Relaxed surfaces of Pt5Ni2Pd2 (I4/mmm)

Miller indices refer to the conventional cell with roughly a = 2.7 Å, c = 34.1 Å. A slab's termination, or an adsorbate's site, needn't be the most stable one. Unless it was free, the lattice is the bulk crystal's, which may come from another functional.

A (001) slab (2 Ni, 2 Pd and 5 Pt atoms, net moment 4.2 μB), relaxed in r2SCAN:
9
Lattice="2.7409 0 0 0 2.7409 0 0 0 29.3729" pbc="T T F"
Pd 0 0 7.18
Pt 1.37 1.37 9.151
Pt 0 0 11.189
Ni 1.37 1.37 12.916
Pt 0 0 14.686
Ni 1.37 1.37 16.457
Pt 0 0 18.184
Pt 1.37 1.37 20.222
Pd 0 0 22.193

A (109) slab (10 Ni, 10 Pd and 25 Pt atoms, net moment 22.5 μB), relaxed in r2SCAN:
45
Lattice="2.7409 0 0 -1.3704 21.0745 0 0 0 23.5228" pbc="T T F"
Pt 0 2.87 7.239
Pt 1.37 5.263 7.231
Pd 0 7.672 7.208
Ni 1.37 0.623 7.306
Pd 1.37 10.166 7.26
Pt 0 12.583 7.388
Pt 1.37 19.473 7.386
Pt 1.37 14.985 7.47
Ni 0 17.163 7.454
Pt 0 1.265 9.438
Pt 1.37 3.719 9.533
Pd 0 6.134 9.501
Pd 1.37 8.535 9.484
Ni 0 20.1 9.474
Pt 0 10.938 9.591
Ni 0 15.596 9.581
Pt 1.37 17.846 9.586
Pt 1.37 13.371 9.733
Pt 1.37 20.713 11.588
Pt 1.37 2.106 11.744
Pd 1.37 6.923 11.748
Ni 0 18.504 11.708
Pd 0 4.527 11.775
Pt 0 9.344 11.779
Ni 0 14.02 11.815
Pt 1.37 16.262 11.761
Pt 1.37 11.811 11.935
Pt 1.37 19.154 13.79
Pt 1.37 0.512 13.931
Pt 1.37 14.678 13.937
Ni 0 16.928 13.941
Pd 0 2.915 14.039
Pd 1.37 5.316 14.021
Pt 0 7.731 13.99
Ni 0 12.425 14.049
Pt 1.37 10.185 14.085
Pt 1.37 13.052 16.137
Ni 0 15.361 16.069
Pt 1.37 17.54 16.053
Pt 0 19.942 16.135
Ni 0 10.827 16.217
Pd 0 1.284 16.263
Pd 1.37 3.778 16.315
Pt 0 6.187 16.292
Pt 1.37 8.579 16.284

A (107) slab (10 Ni, 10 Pd and 25 Pt atoms, net moment 22.1 μB), relaxed in r2SCAN:
45
Lattice="2.7409 0 0 -1.3704 19.5968 0 0 0 26.0118" pbc="T T F"
Pd 0 6.315 7.147
Pt 1.37 3.99 7.38
Pt 0 1.67 7.647
Ni 0 19.08 7.982
Pt 1.37 16.908 8.316
Ni 0 14.658 8.632
Pt 1.37 12.51 8.87
Pt 0 10.141 9.019
Pd 1.37 7.762 9.084
Pd 0 5.266 9.542
Pt 1.37 2.829 9.842
Pt 0 0.386 10.031
Ni 0 17.778 10.328
Pt 1.37 15.561 10.684
Ni 0 13.325 10.914
Pt 1.37 11.125 11.285
Pt 0 8.696 11.388
Pd 1.37 6.338 11.637
Pd 0 3.935 11.94
Pt 1.37 1.493 12.216
Pt 1.37 18.628 12.364
Ni 0 16.454 12.725
Pt 1.37 14.23 13.006
Ni 0 12.006 13.286
Pt 1.37 9.832 13.648
Pt 0 7.37 13.796
Pd 1.37 4.928 14.072
Pd 0 2.525 14.375
Pt 1.37 0.167 14.624
Pt 1.37 17.335 14.727
Ni 0 15.135 15.098
Pt 1.37 12.899 15.328
Ni 0 10.682 15.684
Pt 1.37 8.477 15.981
Pt 0 6.034 16.169
Pd 1.37 3.597 16.47
Pd 0 1.102 16.928
Pt 0 18.319 16.993
Pt 1.37 15.95 17.142
Ni 0 13.802 17.38
Pt 1.37 11.551 17.695
Ni 0 9.38 18.03
Pt 1.37 7.193 18.365
Pt 0 4.873 18.632
Pd 1.37 2.548 18.865

A (105) slab (10 Ni, 10 Pd and 25 Pt atoms, net moment 21.9 μB), relaxed in r2SCAN:
45
Lattice="2.7409 0 0 -1.3704 18.4109 0 0 0 27.058" pbc="T T F"
Pt 1.37 9.874 7.311
Pt 0 7.563 7.691
Ni 0 15.275 8.074
Pd 1.37 5.273 8.157
Pt 1.37 13.174 8.463
Pd 0 2.903 8.662
Ni 0 11.061 9.106
Pt 1.37 0.602 9.188
Pt 1.37 16.707 9.623
Pt 1.37 8.934 9.811
Pt 0 6.552 10.27
Ni 0 14.42 10.32
Pd 1.37 4.229 10.712
Pt 1.37 12.198 11.007
Pd 0 1.912 11.239
Ni 0 10.078 11.658
Pt 0 17.958 11.756
Pt 1.37 15.54 12.199
Pt 1.37 7.965 12.301
Pt 0 5.57 12.797
Ni 0 13.442 12.863
Pd 1.37 3.223 13.269
Pt 1.37 11.27 13.529
Pd 0 0.907 13.789
Ni 0 9.098 14.195
Pt 0 16.97 14.261
Pt 1.37 14.575 14.757
Pt 1.37 7 14.859
Pt 0 4.583 15.302
Ni 0 12.462 15.4
Pd 1.37 2.217 15.819
Pt 1.37 10.343 16.051
Pd 1.37 18.311 16.346
Ni 0 8.12 16.738
Pt 0 15.989 16.788
Pt 1.37 13.606 17.247
Pt 1.37 5.833 17.435
Pt 0 3.528 17.87
Ni 0 11.48 17.952
Pd 1.37 1.226 18.396
Pt 1.37 9.367 18.595
Pd 1.37 17.267 18.901
Ni 0 7.265 18.984
Pt 0 14.978 19.367
Pt 1.37 12.666 19.747
